Relaxed crystal structures

Cs2In6Ge3Te14 (P-3m1), relaxed in r2SCAN+rVV10:
{"group": "P-3m1", "cell": {"a": 8.583, "c": 14.755}, "sites": [["Cs", "2d", "1/3", "2/3", 0.3568], ["In", "6i", 0.1615, 0.8385, 0.806], ["Ge", "1a", 0, 0, 0], ["Ge", "2c", 0, 0, 0.4174], ["Te", "2d", "1/3", "2/3", 0.8854], ["Te", "6i", 0.1709, 0.8291, 0.6179], ["Te", "6i", 0.1747, 0.8253, 0.1123]]}

Cs2Cu3InTe4 (Ibam), relaxed in r2SCAN+rVV10:
{"group": "Ibam", "cell": {"a": 6.188, "b": 12.285, "c": 15.697}, "sites": [["Cs", "8j", 0.2532, 0.379, 0], ["In", "4a", 0, 0, 0.25], ["Cu", "4b", 0.5, 0, 0.25], ["Cu", "8g", 0, 0.2557, 0.25], ["Te", "16k", 0.2588, 0.1313, 0.1466]]}

Cs2Cu3InTe4 (C2/c), relaxed in r2SCAN+rVV10:
{"group": "I2/a", "cell": {"a": 15.653, "b": 6.192, "c": 12.33, "beta": 91.87}, "sites": [["Cs", "8f", -0.0019, 0.2539, 0.3789], ["In", "4e", 0.25, 0.0197, 0], ["Cu", "4e", 0.25, 0.4758, 0], ["Cu", "8f", 0.2512, 0.9648, 0.2547], ["Te", "8f", 0.1482, 0.2596, 0.1389], ["Te", "8f", 0.1463, 0.7396, 0.8764]]}

RbTlIn2Te4 (P4/mcc), relaxed in r2SCAN+rVV10:
{"group": "P4/mcc", "cell": {"a": 8.665, "c": 7.306}, "sites": [["Tl", "2a", 0, 0, 0.25], ["Rb", "2c", 0.5, 0.5, 0.25], ["In", "4f", 0, 0.5, 0.25], ["Te", "8m", 0.1708, 0.6813, 0]]}

KTlInAlTe4 (P4/nbm), relaxed in r2SCAN+rVV10:
{"group": "P4/nbm", "origin": 1, "cell": {"a": 8.545, "c": 7.101}, "sites": [["Tl", "2a", 0, 0, 0], ["K", "2b", 0, 0, 0.5], ["Al", "2c", 0, 0.5, 0], ["In", "2d", 0, 0.5, 0.5], ["Te", "8m", 0.1721, 0.6721, 0.2332]]}
